Relaxed structures from a DFT study of these cases:
- the reaction CHO2* + H* → HCOOH at a full inhibitor layer of HCOOH (bound by HCOOH + OH* → CHO2* + H2O; 4.5 per nm²) on amorphous Al2O3 with 7.2 OH per nm²
- the reaction CHO2* + H* → H2 + CO2* at a full inhibitor layer of HCOOH (bound by HCOOH + OH* → CHO2* + H2O; 4.5 per nm²) on amorphous Al2O3 with 7.2 OH per nm²

They can include metastable forms and reference structures, such as a clean host or a free molecule. Learned potentials proposed many of the starting structures, and made any amorphous part.

A slab (Al36C5H14O66), relaxed in r2SCAN+rVV10 with the first 52 atoms held:
121
Lattice="10.3634 0 0 -0.0736 10.699 0 0 0 27.5" pbc="T T F"
H 0.559 4.656 6
H 9.607 0.713 6.199
H 5.632 10.403 6.731
O 0.467 5.129 6.829
O 9.748 10.666 6.761
H 9.216 6.821 7.071
O 5.081 10.394 7.52
H 5.85 3.325 7.611
H 1.074 0.032 7.696
O 8.667 6.339 7.703
O 9.895 2.857 7.856
O 7.309 9.059 7.923
O 7.394 1.112 8.008
O 5.21 2.731 8.013
O 2.407 3.369 8.13
Al 9.449 4.684 8.081
Al 1.776 5.05 8.104
O 2.843 6.349 8.106
Al 8.641 10.293 8.097
O 1.708 0.529 8.281
Al 1.059 2.227 8.485
Al 5.694 1.061 8.626
O 7.882 4.029 8.639
O 9.609 8.793 8.656
Al 8.473 2.212 8.85
Al 5.698 9.097 8.78
Al 8.071 7.672 8.858
O 3.776 9.044 9.201
Al 3.864 3.176 9.336
O 0.419 4.942 9.326
O 9.387 0.712 9.424
Al 3.141 7.388 9.432
O 4.031 1.361 9.509
O 6.329 7.542 9.528
Al 2.936 10.63 9.5
O 5.972 10.427 9.972
Al 6.879 4.149 10.114
O 0.801 2.328 10.245
O 5.134 4.168 10.174
Al 10.305 8.272 10.16
O 1.593 7.613 10.329
O 9.011 7.104 10.36
O 7.605 2.534 10.503
O 2.728 4.054 10.619
Al 0.226 0.58 10.739
O 4.096 6.629 10.674
Al 0.954 4.024 10.781
O 1.936 10.629 10.955
O 7.274 5.504 11.122
Al 5.875 6.843 11.183
O 9.971 9.604 11.252
Al 4.009 4.947 11.604
Al 5.917 10.111 11.638
Al 8.878 5.942 11.71
O 10.059 4.572 11.942
Al 8.042 1.812 12.109
Al 2 7.28 12.063
O 6.405 8.432 12.183
O 9.754 1.274 12.278
O 4.406 10.507 12.474
O 6.892 0.55 12.594
O 2.486 5.661 12.562
O 5.234 5.973 12.619
O 0.291 7.466 12.655
Al 2.557 10.404 12.694
O 4.487 3.584 12.766
Al 10.09 9.175 12.901
O 2.758 8.53 13.039
O 2.308 1.453 13.213
O 7.606 3.141 13.156
O 8.634 5.971 13.53
O 0.888 10.225 13.578
Al 5.997 3.332 13.743
Al 3.496 2.545 13.759
Al 9.693 4.371 13.787
Al 0.444 1.209 13.875
Al 7.101 8.46 13.858
Al 5.338 0.214 14.015
O 8.847 8.624 13.998
O 0.215 2.915 14.336
Al 2.278 5.419 14.293
Al 5.152 6.146 14.322
Al 10.022 7.064 14.391
O 5.054 1.896 14.462
O 0.576 5.521 14.52
H 1.612 3.366 14.758
O 2.585 3.725 14.763
O 6.537 7.11 14.806
O 6.557 9.909 14.767
O 3.711 10.072 14.837
O 5.991 4.675 14.899
O 3.517 6.589 14.875
Al 2.821 8.366 14.89
O 9.138 1.006 15.087
Al 7.571 5.561 15.202
O 1.049 8.015 15.182
O 8.703 4.193 15.32
H 3.393 10.539 15.624
O 1.516 1.022 15.791
Al 9.375 2.645 15.832
Al 7.884 10.608 15.753
O 9.061 6.777 15.968
H 0.943 7.97 16.182
O 3.155 8.512 16.729
O 6.848 0.867 16.845
C 1.327 1.697 16.825
O 8.465 9.361 16.886
O 0.41 2.557 17.001
O 7.495 5.894 17.149
C 8.543 6.562 17.116
O 8.141 2.637 17.263
C 7.16 1.914 17.492
H 2.016 1.565 17.67
O 1.249 7.883 17.739
C 2.442 8.208 17.751
C 9.143 9.759 17.936
H 9.043 6.935 18.01
O 9.532 0.21 18.164
H 6.492 2.198 18.311
H 9.413 8.941 18.621
H 2.977 8.263 18.711

A slab (Al36C4H12O64), relaxed in r2SCAN+rVV10 with the first 52 atoms held:
116
Lattice="10.3634 0 0 -0.0736 10.699 0 0 0 27.5" pbc="T T F"
H 0.559 4.656 6
H 9.607 0.713 6.199
H 5.632 10.403 6.731
O 0.467 5.129 6.829
O 9.748 10.666 6.761
H 9.216 6.821 7.071
O 5.081 10.394 7.52
H 5.85 3.325 7.611
H 1.074 0.032 7.696
O 8.667 6.339 7.703
O 9.895 2.857 7.856
O 7.309 9.059 7.923
O 7.394 1.112 8.008
O 5.21 2.731 8.013
O 2.407 3.369 8.13
Al 9.449 4.684 8.081
Al 1.776 5.05 8.104
O 2.843 6.349 8.106
Al 8.641 10.293 8.097
O 1.708 0.529 8.281
Al 1.059 2.227 8.485
Al 5.694 1.061 8.626
O 7.882 4.029 8.639
O 9.609 8.793 8.656
Al 8.473 2.212 8.85
Al 5.698 9.097 8.78
Al 8.071 7.672 8.858
O 3.776 9.044 9.201
Al 3.864 3.176 9.336
O 0.419 4.942 9.326
O 9.387 0.712 9.424
Al 3.141 7.388 9.432
O 4.031 1.361 9.509
O 6.329 7.542 9.528
Al 2.936 10.63 9.5
O 5.972 10.427 9.972
Al 6.879 4.149 10.114
O 0.801 2.328 10.245
O 5.134 4.168 10.174
Al 10.305 8.272 10.16
O 1.593 7.613 10.329
O 9.011 7.104 10.36
O 7.605 2.534 10.503
O 2.728 4.054 10.619
Al 0.226 0.58 10.739
O 4.096 6.629 10.674
Al 0.954 4.024 10.781
O 1.936 10.629 10.955
O 7.274 5.504 11.122
Al 5.875 6.843 11.183
O 9.971 9.604 11.252
Al 4.009 4.947 11.604
Al 8.872 5.95 11.718
Al 5.962 10.142 11.686
O 10.092 4.61 11.964
Al 1.972 7.255 12.035
Al 8.117 1.77 12.082
O 6.368 8.396 12.187
O 9.866 1.328 12.279
O 7.306 0.294 12.415
O 2.49 5.659 12.578
O 5.222 5.95 12.611
Al 2.567 10.413 12.649
O 4.464 10.548 12.624
O 0.299 7.492 12.698
O 4.477 3.547 12.787
O 2.779 8.542 12.898
Al 10.055 9.202 12.892
O 2.317 1.423 13.234
O 7.552 3.015 13.174
O 8.677 5.99 13.555
O 0.891 10.201 13.597
Al 3.501 2.508 13.793
Al 5.97 3.233 13.773
Al 9.803 4.447 13.813
Al 7.101 8.511 13.832
Al 0.48 1.224 13.883
O 8.865 8.639 14.046
O 0.283 2.963 14.337
Al 2.331 5.395 14.308
Al 5.184 6.142 14.303
Al 5.036 0.016 14.379
O 5.006 1.813 14.528
Al 10.05 7.129 14.459
O 0.648 5.615 14.58
Al 2.896 8.337 14.673
H 1.606 3.363 14.757
O 2.606 3.714 14.787
O 6.573 7.108 14.758
O 6.548 9.947 14.754
O 5.997 4.65 14.87
O 3.538 6.614 14.883
O 9.154 1.06 15.059
Al 7.572 5.534 15.129
O 3.76 9.724 15.135
O 8.757 4.227 15.288
O 1.174 8.132 15.274
H 0.891 9.04 15.469
O 1.42 1.001 15.745
Al 7.869 10.684 15.688
Al 9.398 2.678 15.817
O 9.214 6.867 16.087
O 6.857 0.921 16.817
C 1.3 1.676 16.787
O 8.544 9.463 16.801
O 0.427 2.579 16.992
O 7.489 5.908 17.009
C 8.521 6.6 17.11
O 8.153 2.687 17.236
C 7.173 1.961 17.47
H 2.005 1.496 17.609
C 9.251 9.815 17.843
H 8.848 6.965 18.085
O 9.538 0.253 18.206
H 6.512 2.238 18.297
H 9.668 8.951 18.392

A slab (Al36C5H12O66), relaxed in r2SCAN+rVV10 with the first 52 atoms held:
119
Lattice="10.3634 0 0 -0.0736 10.699 0 0 0 27.5" pbc="T T F"
H 0.559 4.656 6
H 9.607 0.713 6.199
H 5.632 10.403 6.731
O 0.467 5.129 6.829
O 9.748 10.666 6.761
H 9.216 6.821 7.071
O 5.081 10.394 7.52
H 5.85 3.325 7.611
H 1.074 0.032 7.696
O 8.667 6.339 7.703
O 9.895 2.857 7.856
O 7.309 9.059 7.923
O 7.394 1.112 8.008
O 5.21 2.731 8.013
O 2.407 3.369 8.13
Al 9.449 4.684 8.081
Al 1.776 5.05 8.104
O 2.843 6.349 8.106
Al 8.641 10.293 8.097
O 1.708 0.529 8.281
Al 1.059 2.227 8.485
Al 5.694 1.061 8.626
O 7.882 4.029 8.639
O 9.609 8.793 8.656
Al 8.473 2.212 8.85
Al 5.698 9.097 8.78
Al 8.071 7.672 8.858
O 3.776 9.044 9.201
Al 3.864 3.176 9.336
O 0.419 4.942 9.326
O 9.387 0.712 9.424
Al 3.141 7.388 9.432
O 4.031 1.361 9.509
O 6.329 7.542 9.528
Al 2.936 10.63 9.5
O 5.972 10.427 9.972
Al 6.879 4.149 10.114
O 0.801 2.328 10.245
O 5.134 4.168 10.174
Al 10.305 8.272 10.16
O 1.593 7.613 10.329
O 9.011 7.104 10.36
O 7.605 2.534 10.503
O 2.728 4.054 10.619
Al 0.226 0.58 10.739
O 4.096 6.629 10.674
Al 0.954 4.024 10.781
O 1.936 10.629 10.955
O 7.274 5.504 11.122
Al 5.875 6.843 11.183
O 9.971 9.604 11.252
Al 4.009 4.947 11.604
Al 8.872 5.943 11.712
Al 5.957 10.149 11.685
O 10.08 4.595 11.957
Al 1.985 7.259 12.037
Al 8.117 1.783 12.081
O 6.366 8.401 12.175
O 9.861 1.334 12.274
O 7.27 0.333 12.436
O 2.487 5.657 12.576
O 5.225 5.955 12.614
O 4.456 10.543 12.619
O 0.308 7.492 12.699
Al 2.562 10.415 12.651
O 4.497 3.554 12.787
O 2.766 8.542 12.928
Al 10.074 9.206 12.9
O 2.325 1.448 13.207
O 7.587 3.042 13.182
O 8.662 5.98 13.544
O 0.906 10.221 13.577
Al 3.514 2.517 13.787
Al 5.991 3.249 13.774
Al 9.758 4.422 13.805
Al 7.095 8.483 13.813
Al 0.5 1.234 13.858
O 8.851 8.645 14.019
Al 2.311 5.412 14.308
Al 5.175 6.139 14.309
Al 5.033 0.016 14.366
O 0.261 2.954 14.35
Al 10.054 7.112 14.432
O 5.022 1.816 14.519
O 0.615 5.572 14.56
Al 2.85 8.352 14.716
O 6.534 9.912 14.743
H 1.626 3.374 14.762
O 2.61 3.724 14.781
O 6.562 7.108 14.776
O 6.008 4.656 14.884
O 3.533 6.615 14.876
O 9.161 1.049 15.052
O 3.748 9.747 15.136
Al 7.581 5.559 15.166
O 8.738 4.22 15.324
O 1.141 8.047 15.263
Al 7.874 10.654 15.62
O 1.504 1.061 15.71
Al 9.398 2.665 15.803
O 9.1 6.846 16.005
H 0.879 8.416 16.141
O 6.83 0.875 16.753
C 1.351 1.69 16.768
O 8.683 9.574 16.778
O 0.379 2.479 17.034
O 7.482 5.929 17.101
C 8.503 6.64 17.109
O 8.149 2.6 17.251
C 7.115 1.924 17.402
O 3.189 8.226 17.473
C 9.7 9.854 17.533
H 2.096 1.57 17.564
O 0.352 9.179 17.607
C 3.387 9.323 17.807
H 8.905 7.081 18.023
H 9.671 0.061 18.159
H 6.389 2.247 18.155
O 3.591 10.396 18.193
